Relaxed structures from a DFT study of interstitial Ga inside the layer in free-standing monolayer GaTe

They can include metastable forms and reference structures, such as a clean host or a free molecule. Learned potentials proposed many of the starting structures, and made any amorphous part.

A slab (Ga73Te72, charge -2, net moment 1 μB), relaxed in r2SCAN+rVV10:
145
Lattice="24.3866 0 0 -12.1933 21.1194 0 0 0 21" pbc="T T F"
Te -0.003 2.386 7.911
Te 12.201 2.337 8.043
Te -2.036 5.876 8.043
Te 2.039 5.881 8.029
Te -4.072 9.373 8.046
Te 4.064 9.373 8.047
Te 8.137 9.38 8.045
Te 12.19 9.382 8.045
Te 16.263 9.381 8.044
Te -2.028 12.904 8.046
Te 6.091 12.904 8.043
Te 14.232 12.916 8.042
Te -8.104 16.405 8.048
Te -0.004 16.41 8.05
Te 8.099 16.407 8.05
Te 12.199 16.42 8.034
Te -10.066 19.895 7.958
Te 10.073 19.902 7.952
Te 4.106 2.326 8.06
Te 8.14 2.33 8.057
Te 16.242 2.331 8.057
Te 20.295 2.328 8.059
Te 6.101 5.868 8.069
Te 10.163 5.871 8.054
Te 14.226 5.865 8.069
Te 18.288 5.873 8.055
Te 0.007 9.369 8.051
Te -6.088 12.897 8.057
Te 2.031 12.898 8.061
Te 10.158 12.91 8.056
Te -4.055 16.415 8.057
Te 4.066 16.414 8.055
Te -2.025 19.941 8.068
Te 2.027 19.946 8.053
Te -6.083 19.957 8.066
Te 6.083 19.95 8.074
Ga 12.193 21.086 9.122
Ga 12.199 -0.001 9.313
Ga 2.028 3.47 9.277
Ga 6.117 3.513 9.321
Ga 10.17 3.512 9.314
Ga 14.222 3.507 9.317
Ga 18.275 3.519 9.318
Ga 22.364 3.465 9.28
Ga -4.053 7.032 9.313
Ga 0.005 7.015 9.308
Ga 4.048 7.031 9.314
Ga 8.133 7.044 9.315
Ga 12.19 7.045 9.313
Ga 16.264 7.045 9.315
Ga -6.092 10.55 9.311
Ga -2.031 10.547 9.306
Ga 2.033 10.542 9.309
Ga 6.095 10.554 9.308
Ga 10.161 10.56 9.308
Ga 14.228 10.565 9.305
Ga -8.119 14.075 9.311
Ga -4.054 14.072 9.312
Ga -0.003 14.071 9.312
Ga 4.065 14.072 9.311
Ga 8.114 14.074 9.311
Ga 12.199 14.088 9.302
Ga -10.144 17.595 9.288
Ga -6.084 17.615 9.321
Ga -2.028 17.588 9.317
Ga 2.03 17.592 9.313
Ga 6.085 17.611 9.323
Ga 10.148 17.598 9.288
Ga -4.063 21.106 9.325
Ga 4.058 21.106 9.323
Ga 4.031 0.015 9.382
Ga 20.362 0.014 9.379
Ga 1.513 0.731 11.018
Ga 22.877 0.728 11.024
Ga 12.198 -0.001 11.738
Ga 2.056 3.528 11.713
Ga 6.123 3.513 11.749
Ga 10.171 3.517 11.75
Ga 14.218 3.511 11.746
Ga 22.335 3.522 11.709
Ga -4.058 7.04 11.742
Ga 0.005 7.023 11.741
Ga 4.052 7.039 11.743
Ga 8.135 7.048 11.742
Ga 12.19 7.049 11.74
Ga 16.261 7.05 11.742
Ga -2.031 10.545 11.742
Ga 2.033 10.541 11.738
Ga 6.097 10.559 11.743
Ga 10.163 10.567 11.738
Ga 14.225 10.572 11.742
Ga 18.29 10.555 11.74
Ga -8.122 14.087 11.737
Ga -4.051 14.063 11.738
Ga -0.003 14.066 11.74
Ga 4.062 14.064 11.738
Ga 8.116 14.086 11.736
Ga 12.198 14.109 11.729
Ga -2.026 17.583 11.748
Ga -10.144 17.652 11.718
Ga 10.145 17.656 11.722
Ga 18.267 3.52 11.752
Ga -6.073 17.591 11.76
Ga 2.027 17.587 11.75
Ga 6.075 17.587 11.756
Ga -8.005 21.044 11.824
Ga 8.013 21.047 11.821
Ga -4.029 21.107 11.753
Ga 4.025 21.105 11.751
Te -0.002 2.307 12.945
Te 4.104 2.339 12.998
Te 8.146 2.335 13.015
Te 12.2 2.335 13.016
Te 16.235 2.333 13.013
Te 20.296 2.341 12.995
Te -2.037 5.887 13.013
Te 2.039 5.894 13.029
Te 6.103 5.874 12.99
Te 10.165 5.879 13.004
Te 14.223 5.871 12.989
Te 18.285 5.881 13.003
Te -4.076 9.38 13.006
Te 0.007 9.371 12.999
Te 4.066 9.38 13.006
Te 8.141 9.388 13.006
Te 12.189 9.39 13.003
Te 16.258 9.389 13.007
Te -6.093 12.904 12.991
Te -2.027 12.896 13.004
Te 2.03 12.891 12.99
Te 6.096 12.91 13.005
Te 10.164 12.922 12.981
Te 14.224 12.929 12.994
Te -8.134 16.422 12.988
Te -4.043 16.391 13.011
Te -0.004 16.4 13.011
Te 4.055 16.391 13.01
Te 8.126 16.421 12.988
Te 12.197 16.457 12.96
Te -2 19.937 13.001
Te 2.003 19.942 13.013
Te -10.133 19.957 12.981
Te 10.133 19.96 12.992
Te -5.964 19.902 13.089
Te 5.966 19.897 13.076

A slab (Ga73Te72, net moment 1 μB), relaxed in r2SCAN+rVV10:
145
Lattice="24.3866 0 0 -12.1933 21.1194 0 0 0 21" pbc="T T F"
Te 0 2.367 7.033
Te 4.074 2.368 6.999
Te 8.133 2.35 7.04
Te 12.194 2.351 7.032
Te 16.254 2.35 7.04
Te 20.313 2.368 6.999
Te -2.036 5.867 7.041
Te 2.037 5.867 7.041
Te 6.098 5.873 7.04
Te 10.164 5.871 7.037
Te 14.223 5.871 7.038
Te 18.289 5.873 7.04
Te -4.064 9.387 7.05
Te 0 9.383 7.047
Te 4.064 9.387 7.05
Te 8.13 9.392 7.04
Te 12.194 9.39 7.046
Te 16.257 9.392 7.04
Te -6.097 12.905 7.042
Te -2.03 12.904 7.045
Te 2.031 12.904 7.045
Te 6.098 12.905 7.042
Te 10.159 12.907 7.046
Te 14.228 12.907 7.046
Te -8.124 16.423 7.05
Te -4.063 16.427 7.038
Te 0 16.425 7.044
Te 4.063 16.427 7.038
Te 8.125 16.423 7.05
Te 12.194 16.424 7.026
Te -10.145 19.939 7.036
Te -6.078 19.944 7.016
Te -2.03 19.947 7.034
Te 2.031 19.947 7.033
Te 6.078 19.944 7.017
Te 10.145 19.939 7.036
Ga 0 0.005 8.225
Ga 4.091 0.024 8.27
Ga 8.135 0.001 8.292
Ga 12.194 0.004 8.297
Ga 16.252 0.001 8.292
Ga 20.296 0.024 8.27
Ga 2.05 3.519 8.295
Ga 6.097 3.524 8.29
Ga 10.167 3.525 8.297
Ga 14.22 3.525 8.297
Ga 18.29 3.524 8.29
Ga 22.337 3.519 8.295
Ga -4.066 7.039 8.303
Ga 0 7.033 8.308
Ga 4.066 7.039 8.303
Ga 8.133 7.044 8.301
Ga 12.194 7.041 8.301
Ga 16.254 7.044 8.301
Ga -6.098 10.56 8.305
Ga -2.029 10.559 8.307
Ga 2.03 10.559 8.307
Ga 6.099 10.56 8.305
Ga 10.16 10.56 8.304
Ga 14.227 10.56 8.304
Ga -8.126 14.073 8.306
Ga -4.064 14.08 8.303
Ga 0 14.078 8.304
Ga 4.065 14.08 8.303
Ga 8.126 14.073 8.306
Ga 12.194 14.081 8.308
Ga -6.089 17.609 8.295
Ga -2.032 17.603 8.299
Ga 2.033 17.603 8.298
Ga 6.089 17.609 8.295
Ga 10.166 17.59 8.29
Ga 14.221 17.591 8.291
Ga 0 0.02 10.643
Ga 4.118 0.045 10.708
Ga 8.139 0.001 10.719
Ga 12.194 0.004 10.726
Ga 16.248 0.001 10.719
Ga 20.269 0.045 10.708
Ga 2.057 3.525 10.729
Ga 6.105 3.521 10.719
Ga 10.169 3.524 10.724
Ga 14.218 3.524 10.724
Ga 18.282 3.521 10.719
Ga 22.329 3.524 10.729
Ga 0 7.037 10.738
Ga 4.066 7.036 10.73
Ga 8.133 7.044 10.729
Ga 12.194 7.04 10.727
Ga 16.254 7.044 10.729
Ga 20.321 7.036 10.73
Ga -6.097 10.559 10.732
Ga -2.03 10.559 10.734
Ga 2.03 10.559 10.734
Ga 6.098 10.559 10.732
Ga 10.161 10.559 10.731
Ga 14.226 10.559 10.731
Ga -8.123 14.068 10.733
Ga -4.063 14.081 10.732
Ga 0 14.079 10.731
Ga 4.064 14.081 10.732
Ga 8.124 14.068 10.733
Ga 12.193 14.081 10.743
Ga 10.175 17.533 10.72
Ga 14.212 17.533 10.72
Ga -6.087 17.608 10.721
Ga -2.032 17.604 10.726
Ga 2.032 17.604 10.726
Ga 6.088 17.608 10.721
Te -10.168 19.934 11.926
Te 10.169 19.934 11.926
Te 0 2.317 11.987
Te 8.136 2.348 11.976
Te 16.251 2.347 11.976
Te 4.079 2.366 12.008
Te 12.194 2.351 11.99
Te 20.308 2.366 12.008
Te -2.038 5.861 11.998
Te 2.038 5.861 11.998
Te 6.1 5.862 11.984
Te 10.165 5.867 11.989
Te 14.222 5.867 11.989
Te 18.287 5.862 11.984
Te -4.064 9.382 11.988
Te 0 9.387 11.998
Te 4.064 9.383 11.988
Te 8.131 9.39 11.994
Te 12.194 9.386 11.988
Te 16.256 9.39 11.994
Te -6.095 12.904 11.997
Te -2.03 12.906 11.993
Te 2.03 12.906 11.993
Te 6.095 12.904 11.997
Te 10.157 12.903 11.995
Te 14.23 12.903 11.995
Te -8.12 16.426 11.983
Te -4.064 16.433 11.989
Te 0 16.429 11.984
Te 4.065 16.433 11.989
Te 8.12 16.425 11.983
Te 12.193 16.425 12.039
Te -2.033 19.95 11.987
Te 2.033 19.95 11.987
Te -6.081 19.95 11.99
Te 6.082 19.95 11.99
Ga 12.193 20.663 14.001

A slab (Ga73Te72, net moment 1 μB), relaxed in HSE06:
145
Lattice="24.5458 0 0 -12.2729 21.2573 0 0 0 21" pbc="T T F"
Te 0 2.38 7.006
Te 4.101 2.382 6.972
Te 8.186 2.363 7.009
Te 12.273 2.365 7.001
Te 16.36 2.363 7.009
Te 20.446 2.382 6.973
Te -2.05 5.903 7.012
Te 2.05 5.903 7.012
Te 6.137 5.91 7.01
Te 10.231 5.908 7.007
Te 14.316 5.908 7.007
Te 18.409 5.91 7.01
Te -4.09 9.446 7.02
Te 0 9.442 7.019
Te 4.091 9.446 7.02
Te 8.183 9.452 7.011
Te 12.273 9.451 7.016
Te 16.363 9.452 7.012
Te -6.138 12.988 7.014
Te -2.044 12.987 7.016
Te 2.044 12.987 7.016
Te 6.138 12.988 7.014
Te 10.225 12.991 7.017
Te 14.321 12.991 7.017
Te -8.178 16.529 7.023
Te -4.09 16.533 7.01
Te 0 16.53 7.015
Te 4.09 16.532 7.009
Te 8.178 16.529 7.022
Te 12.273 16.531 7.002
Te -10.211 20.067 7.005
Te -6.118 20.073 6.988
Te -2.044 20.075 7.004
Te 2.044 20.075 7.004
Te 6.118 20.073 6.988
Te 10.212 20.067 7.005
Ga 0 0.002 8.186
Ga 4.117 0.022 8.239
Ga 20.43 0.021 8.238
Ga 8.188 0 8.255
Ga 12.273 0.003 8.259
Ga 16.358 0 8.255
Ga 2.064 3.541 8.26
Ga 6.138 3.545 8.253
Ga 10.233 3.546 8.259
Ga 14.313 3.546 8.259
Ga 18.408 3.545 8.253
Ga 22.483 3.541 8.261
Ga 0 7.077 8.272
Ga 4.093 7.083 8.267
Ga 8.186 7.089 8.264
Ga 12.273 7.086 8.263
Ga 16.361 7.088 8.264
Ga 20.453 7.083 8.267
Ga -6.138 10.628 8.269
Ga -2.043 10.626 8.271
Ga 2.043 10.626 8.27
Ga 6.139 10.628 8.269
Ga 10.227 10.628 8.268
Ga 14.319 10.628 8.268
Ga -8.179 14.164 8.271
Ga -4.09 14.171 8.268
Ga 0 14.169 8.268
Ga 4.091 14.17 8.267
Ga 8.179 14.164 8.271
Ga 12.273 14.171 8.273
Ga -6.128 17.723 8.26
Ga -2.046 17.716 8.262
Ga 2.046 17.716 8.262
Ga 6.128 17.722 8.259
Ga 10.231 17.707 8.256
Ga 14.315 17.707 8.256
Ga 0 0.013 10.63
Ga 4.142 0.04 10.706
Ga 8.192 0 10.708
Ga 12.273 0.001 10.715
Ga 16.353 0 10.708
Ga 20.403 0.04 10.706
Ga 2.075 3.545 10.721
Ga 6.147 3.543 10.707
Ga 10.236 3.545 10.712
Ga 14.31 3.545 10.712
Ga 18.399 3.543 10.707
Ga 22.472 3.545 10.721
Ga 0 7.079 10.728
Ga 4.094 7.08 10.719
Ga 8.186 7.088 10.719
Ga 12.273 7.085 10.716
Ga 16.36 7.088 10.719
Ga 20.452 7.08 10.72
Ga -6.137 10.626 10.722
Ga -2.043 10.626 10.723
Ga 2.044 10.626 10.723
Ga 6.138 10.626 10.722
Ga 10.227 10.626 10.72
Ga 14.319 10.626 10.72
Ga -4.09 14.172 10.723
Ga 0 14.169 10.72
Ga 4.09 14.171 10.723
Ga 8.177 14.158 10.723
Ga 12.273 14.168 10.734
Ga 16.369 14.158 10.724
Ga 10.24 17.648 10.712
Ga 14.306 17.649 10.713
Ga -6.126 17.722 10.712
Ga -2.045 17.718 10.716
Ga 2.045 17.718 10.715
Ga 6.126 17.722 10.712
Te -10.244 20.062 11.918
Te 10.244 20.062 11.916
Te 0 2.327 11.967
Te 4.11 2.383 11.992
Te 8.19 2.361 11.959
Te 12.273 2.365 11.971
Te 16.356 2.361 11.959
Te 20.436 2.383 11.992
Te -2.053 5.898 11.981
Te 2.053 5.898 11.982
Te 6.14 5.899 11.966
Te 10.232 5.904 11.97
Te 14.314 5.904 11.97
Te 18.406 5.899 11.967
Te -4.091 9.442 11.971
Te 0 9.446 11.98
Te 4.091 9.442 11.971
Te 8.184 9.449 11.976
Te 12.273 9.445 11.971
Te 16.362 9.449 11.976
Te -6.135 12.987 11.98
Te -2.043 12.988 11.975
Te 2.043 12.988 11.975
Te 6.135 12.987 11.98
Te 10.222 12.984 11.979
Te 14.324 12.984 11.979
Te -8.172 16.531 11.967
Te -4.09 16.539 11.972
Te 0 16.535 11.966
Te 4.09 16.539 11.972
Te 8.172 16.531 11.967
Te 12.273 16.53 12.019
Te -6.116 20.078 11.975
Te -2.046 20.079 11.969
Te 2.046 20.079 11.969
Te 6.116 20.078 11.975
Ga 12.269 20.82 14.028

A slab (Ga73Te72, charge +1), relaxed in HSE06:
145
Lattice="24.5458 0 0 -12.2729 21.2573 0 0 0 21" pbc="T T F"
Te 8.181 2.361 8.013
Te 12.264 2.364 8.012
Te 16.348 2.364 8.011
Te 20.432 2.361 8.01
Te -2.061 5.917 8.012
Te 6.128 5.917 8.013
Te 10.217 5.907 8.014
Te 14.306 5.907 8.011
Te 18.395 5.907 8.013
Te 2.034 5.993 7.975
Te 12.262 9.448 8.011
Te 16.35 9.448 8.011
Te -4.106 9.452 8.011
Te -0.019 9.466 8.015
Te 4.086 9.466 8.016
Te 8.173 9.451 8.013
Te -6.148 12.988 8.012
Te -2.056 12.993 8.007
Te 2.033 12.995 8.012
Te 6.123 12.992 8.007
Te 10.215 12.987 8.012
Te 14.306 12.989 8.014
Te -8.186 16.526 8.013
Te -4.091 16.52 8.015
Te -0.009 16.533 8.012
Te 4.076 16.533 8.012
Te 8.158 16.519 8.015
Te 12.253 16.526 8.012
Te -6.072 20.033 7.976
Te 10.14 20.033 7.975
Te -2.039 20.074 8.015
Te 2.033 20.076 8.006
Te 6.106 20.074 8.014
Te -0.022 2.368 8.066
Te 4.089 2.368 8.069
Te -10.239 20.066 8.072
Ga 2.033 3.69 9.24
Ga -8.067 21.186 9.242
Ga 12.134 21.187 9.242
Ga 8.208 0.003 9.271
Ga 12.276 0.006 9.269
Ga 16.336 0.006 9.268
Ga 20.405 0.004 9.269
Ga 10.229 3.549 9.27
Ga 18.384 3.549 9.268
Ga 6.167 3.569 9.276
Ga 14.306 3.55 9.268
Ga 22.445 3.568 9.274
Ga -0.032 7.119 9.27
Ga 4.099 7.119 9.271
Ga 8.182 7.096 9.27
Ga 12.265 7.089 9.268
Ga 16.347 7.089 9.267
Ga 20.431 7.096 9.268
Ga -2.07 10.64 9.269
Ga 2.033 10.64 9.27
Ga 6.136 10.64 9.269
Ga 10.221 10.627 9.269
Ga 14.306 10.625 9.268
Ga 18.392 10.626 9.268
Ga -4.1 14.157 9.269
Ga -0.013 14.172 9.268
Ga 4.08 14.172 9.267
Ga 8.167 14.157 9.269
Ga 12.259 14.158 9.27
Ga 16.354 14.158 9.269
Ga -6.131 17.681 9.271
Ga -2.048 17.71 9.27
Ga 2.033 17.717 9.267
Ga 6.115 17.71 9.269
Ga 10.198 17.681 9.27
Ga 14.306 17.665 9.276
Ga 2.032 1.185 10.507
Ga 8.21 0.003 11.726
Ga 12.277 0.006 11.721
Ga 16.336 0.006 11.72
Ga 20.403 0.003 11.724
Ga 10.23 3.55 11.723
Ga 18.383 3.549 11.722
Ga 6.169 3.569 11.724
Ga 14.307 3.55 11.721
Ga 22.445 3.569 11.721
Ga -0.033 7.12 11.725
Ga 4.1 7.12 11.726
Ga 8.182 7.097 11.724
Ga 12.265 7.089 11.721
Ga 16.347 7.089 11.72
Ga 20.43 7.096 11.722
Ga -2.07 10.641 11.721
Ga 2.033 10.641 11.722
Ga 6.136 10.641 11.721
Ga 10.221 10.627 11.722
Ga 14.306 10.624 11.721
Ga 18.392 10.626 11.721
Ga -4.099 14.156 11.721
Ga -0.013 14.172 11.72
Ga 4.08 14.172 11.72
Ga 8.166 14.157 11.721
Ga 12.259 14.157 11.723
Ga 16.354 14.157 11.723
Ga -6.13 17.68 11.726
Ga -2.048 17.71 11.722
Ga 2.033 17.717 11.72
Ga 6.115 17.71 11.721
Ga 10.197 17.68 11.725
Ga 14.307 17.663 11.724
Ga 2.034 3.694 11.762
Ga -8.064 21.185 11.762
Ga 12.132 21.183 11.763
Te -0.023 2.369 12.933
Te 4.09 2.37 12.934
Te -10.238 20.064 12.933
Te 8.184 2.361 12.985
Te 12.266 2.364 12.978
Te 16.347 2.364 12.977
Te 20.43 2.361 12.983
Te -2.062 5.918 12.982
Te 6.129 5.919 12.984
Te 10.219 5.908 12.978
Te 14.307 5.907 12.977
Te 18.394 5.907 12.976
Te 2.033 5.999 13.025
Te 12.262 9.448 12.978
Te 16.351 9.447 12.977
Te -4.107 9.452 12.978
Te -0.02 9.469 12.977
Te 4.086 9.469 12.978
Te 8.173 9.453 12.979
Te -6.147 12.986 12.978
Te -2.055 12.993 12.982
Te 2.033 12.996 12.977
Te 6.122 12.993 12.982
Te 10.214 12.987 12.979
Te 14.306 12.987 12.977
Te -8.185 16.523 12.985
Te -4.089 16.518 12.978
Te -0.008 16.532 12.977
Te 4.075 16.532 12.976
Te 8.155 16.518 12.977
Te 12.252 16.524 12.984
Te -6.067 20.031 13.025
Te 10.134 20.031 13.024
Te -2.036 20.074 12.978
Te 2.034 20.075 12.982
Te 6.103 20.074 12.977

A slab (Ga73Te72, net moment 1 μB), relaxed in HSE06:
145
Lattice="24.5458 0 0 -12.2729 21.2573 0 0 0 21" pbc="T T F"
Te -0.012 2.456 7.917
Te 10.126 20.023 7.928
Te 8.186 2.358 8.05
Te 12.269 2.365 8.036
Te 16.352 2.364 8.036
Te -2.062 5.922 8.04
Te 2.051 5.925 8.028
Te 6.137 5.909 8.046
Te 10.224 5.907 8.042
Te 14.312 5.91 8.037
Te 18.401 5.908 8.036
Te -0.004 9.446 8.04
Te 4.092 9.449 8.042
Te 8.18 9.45 8.042
Te -4.1 9.456 8.033
Te 12.269 9.452 8.04
Te 16.358 9.452 8.039
Te -6.139 12.993 8.038
Te -2.047 12.988 8.035
Te 2.042 12.986 8.036
Te 6.131 12.986 8.035
Te 10.224 12.992 8.04
Te 14.317 12.996 8.042
Te -8.169 16.533 8.05
Te -0.003 16.529 8.04
Te 4.084 16.529 8.039
Te 8.165 16.522 8.045
Te 12.271 16.53 8.042
Te -2.045 20.073 8.039
Te 2.036 20.072 8.028
Te 4.113 2.35 8.063
Te 20.434 2.35 8.053
Te -4.092 16.532 8.053
Te -10.192 20.053 8.06
Te -6.131 20.072 8.065
Te 6.118 20.079 8.054
Ga 24.444 0.048 9.046
Ga 12.273 0.001 9.285
Ga 16.342 0.001 9.289
Ga 2.048 3.534 9.265
Ga 10.23 3.546 9.296
Ga 14.311 3.548 9.289
Ga 18.39 3.55 9.293
Ga 22.488 3.535 9.271
Ga 6.153 3.553 9.304
Ga -0.002 7.082 9.288
Ga 4.089 7.09 9.296
Ga 8.182 7.09 9.296
Ga 12.269 7.091 9.292
Ga 16.357 7.09 9.29
Ga 20.441 7.099 9.29
Ga -2.051 10.627 9.289
Ga 2.043 10.626 9.291
Ga 6.134 10.63 9.294
Ga 10.225 10.632 9.294
Ga 14.314 10.634 9.293
Ga 18.404 10.633 9.29
Ga -8.179 14.169 9.299
Ga -4.09 14.164 9.293
Ga -0.002 14.166 9.29
Ga 4.086 14.166 9.29
Ga 8.173 14.16 9.294
Ga 12.268 14.168 9.297
Ga -6.13 17.715 9.316
Ga -2.043 17.713 9.296
Ga 2.041 17.714 9.289
Ga 6.122 17.716 9.296
Ga 10.217 17.707 9.28
Ga 14.321 17.684 9.312
Ga -4.081 21.252 9.302
Ga 8.186 21.254 9.32
Ga 4.109 0.02 9.37
Ga 1.641 0.713 10.973
Ga 23.32 0.551 11.269
Ga 12.282 0.001 11.736
Ga 16.322 0.001 11.739
Ga 10.233 3.548 11.748
Ga 2.062 3.577 11.723
Ga 14.311 3.55 11.742
Ga 18.384 3.552 11.744
Ga 22.465 3.585 11.727
Ga -0.003 7.088 11.743
Ga 8.184 7.093 11.749
Ga 12.269 7.093 11.745
Ga 16.355 7.093 11.742
Ga 20.436 7.107 11.741
Ga -2.049 10.624 11.741
Ga 2.044 10.626 11.743
Ga 6.136 10.632 11.747
Ga 10.227 10.637 11.747
Ga 14.314 10.638 11.745
Ga 18.403 10.634 11.742
Ga -4.083 14.153 11.745
Ga 0.001 14.163 11.742
Ga 4.085 14.161 11.742
Ga 8.174 14.165 11.745
Ga 12.271 14.187 11.75
Ga -2.035 17.708 11.748
Ga 2.043 17.712 11.743
Ga 6.118 17.705 11.748
Ga 10.215 17.734 11.735
Ga 6.156 3.552 11.755
Ga 4.092 7.093 11.75
Ga -8.175 14.172 11.751
Ga -10.202 17.738 11.759
Ga -6.114 17.688 11.771
Ga 8.097 21.221 11.789
Ga -4.037 21.251 11.754
Ga -8.017 21.177 11.857
Te -0.025 2.37 12.969
Te 4.108 2.364 12.996
Te 8.196 2.36 13.005
Te 12.274 2.361 12.996
Te 16.348 2.363 12.997
Te 20.433 2.366 12.985
Te -2.067 5.94 12.998
Te 2.046 5.928 13.015
Te 6.14 5.913 13.004
Te 10.228 5.91 13
Te 14.313 5.911 12.996
Te 18.399 5.913 12.997
Te -0.003 9.447 12.994
Te -4.101 9.459 12.999
Te 4.092 9.453 13
Te 8.183 9.454 13
Te 12.27 9.454 12.998
Te 16.358 9.454 12.995
Te -6.134 12.987 13.001
Te -2.039 12.979 12.999
Te 2.043 12.983 12.997
Te 6.131 12.989 13.002
Te 10.226 12.999 12.999
Te 14.316 12.999 12.998
Te -8.173 16.522 13.012
Te -4.067 16.506 13.005
Te 0.005 16.523 12.997
Te 4.079 16.519 12.998
Te 8.177 16.53 12.985
Te 12.269 16.558 12.984
Te -10.178 20.084 12.981
Te -2.007 20.07 13.006
Te 2.028 20.071 13.002
Te 6.046 20.057 13.02
Te -5.992 20.022 13.083
Te 10.142 20.042 13.064

A slab (Ga73Te72, net moment 1 μB), relaxed in HSE06:
145
Lattice="24.5458 0 0 -12.2729 21.2573 0 0 0 21" pbc="T T F"
Te 10.061 19.98 7.877
Te 0.008 2.418 8.005
Te 8.201 2.366 8.008
Te 12.283 2.364 8.018
Te 16.364 2.367 8.008
Te 20.456 2.353 8.034
Te -2.043 5.911 8.009
Te 6.15 5.918 8.009
Te 10.234 5.908 8.015
Te 14.326 5.907 8.014
Te 18.41 5.904 8.011
Te 2.055 5.978 7.977
Te 16.367 9.449 8.018
Te -4.092 9.454 8.011
Te -0.002 9.461 8.021
Te 4.103 9.47 8.009
Te 8.189 9.454 8.019
Te 12.279 9.453 8.015
Te -6.13 12.986 8.011
Te -2.044 12.991 8.009
Te 2.048 12.992 8.013
Te 6.13 12.983 8.005
Te 10.233 12.987 8.01
Te 14.318 12.991 8.011
Te -8.174 16.532 8.008
Te -4.079 16.524 8.021
Te 0.003 16.533 8.013
Te 4.086 16.529 8.021
Te 8.166 16.513 8.016
Te 12.266 16.537 8.034
Te -6.067 20.046 7.976
Te -10.174 20.054 8.006
Te -2.019 20.074 8.009
Te 2.037 20.073 8.004
Te 6.111 20.072 8.016
Te 4.111 2.372 8.06
Ga 2.053 3.659 9.242
Ga -8.075 21.204 9.241
Ga 12.087 21.151 9.165
Ga 8.219 0 9.265
Ga 12.287 0.002 9.269
Ga 16.344 0.002 9.268
Ga 10.242 3.549 9.268
Ga 14.328 3.548 9.269
Ga 18.403 3.546 9.269
Ga -2.049 3.559 9.269
Ga 6.18 3.567 9.271
Ga -4.091 7.091 9.266
Ga -0.009 7.102 9.267
Ga 4.11 7.116 9.266
Ga 8.195 7.094 9.269
Ga 12.282 7.091 9.268
Ga 16.37 7.086 9.268
Ga -6.134 10.63 9.269
Ga -2.053 10.637 9.269
Ga 2.052 10.636 9.269
Ga 6.145 10.638 9.27
Ga 10.237 10.633 9.27
Ga 14.322 10.633 9.269
Ga -8.176 14.168 9.266
Ga -4.087 14.159 9.269
Ga 0.001 14.171 9.268
Ga 4.094 14.166 9.269
Ga 8.175 14.153 9.269
Ga 12.273 14.164 9.27
Ga -10.215 17.703 9.269
Ga -6.126 17.697 9.266
Ga -2.035 17.715 9.268
Ga 2.043 17.718 9.268
Ga 6.13 17.71 9.27
Ga 10.195 17.701 9.267
Ga 8.154 21.235 9.266
Ga 1.879 1.081 10.497
Ga 8.219 0 11.725
Ga 12.286 0.001 11.721
Ga 16.344 0.002 11.724
Ga 10.242 3.549 11.722
Ga 14.328 3.548 11.722
Ga 18.402 3.546 11.722
Ga -2.049 3.558 11.72
Ga 6.18 3.567 11.719
Ga 2.052 3.66 11.748
Ga -4.091 7.091 11.724
Ga -0.009 7.102 11.723
Ga 4.11 7.116 11.725
Ga 8.195 7.094 11.722
Ga 12.282 7.091 11.723
Ga 16.37 7.086 11.722
Ga -6.134 10.63 11.721
Ga -2.054 10.637 11.721
Ga 2.052 10.636 11.722
Ga 6.145 10.638 11.722
Ga 10.237 10.633 11.723
Ga 14.322 10.633 11.722
Ga -8.176 14.168 11.724
Ga -4.087 14.159 11.721
Ga 0.001 14.171 11.722
Ga 4.094 14.166 11.723
Ga 8.175 14.153 11.725
Ga 12.273 14.163 11.723
Ga -10.215 17.703 11.72
Ga -6.126 17.697 11.723
Ga -2.035 17.715 11.721
Ga 2.042 17.718 11.722
Ga 6.13 17.71 11.723
Ga 10.194 17.702 11.73
Ga -8.074 21.203 11.748
Ga 8.154 21.233 11.729
Ga 12.081 21.148 11.828
Te 4.109 2.371 12.928
Te 0.008 2.416 12.983
Te 8.2 2.366 12.982
Te 12.282 2.364 12.972
Te 16.364 2.367 12.982
Te 20.456 2.354 12.957
Te -2.043 5.911 12.981
Te 6.15 5.917 12.982
Te 10.234 5.908 12.976
Te 14.326 5.906 12.976
Te 18.41 5.904 12.979
Te 2.054 5.978 13.014
Te 16.367 9.449 12.972
Te -4.092 9.454 12.979
Te -0.002 9.461 12.969
Te 4.102 9.47 12.982
Te 8.189 9.453 12.973
Te 12.279 9.452 12.977
Te -6.13 12.986 12.979
Te -2.044 12.991 12.981
Te 2.047 12.992 12.977
Te 6.13 12.983 12.988
Te 10.233 12.987 12.983
Te 14.319 12.991 12.98
Te -8.174 16.532 12.981
Te -4.079 16.523 12.968
Te 0.003 16.533 12.977
Te 4.085 16.529 12.971
Te 8.165 16.512 12.978
Te 12.267 16.538 12.958
Te -6.067 20.045 13.013
Te -10.176 20.056 12.982
Te -2.019 20.073 12.981
Te 2.036 20.073 12.987
Te 6.109 20.071 12.978
Te 10.057 19.978 13.123
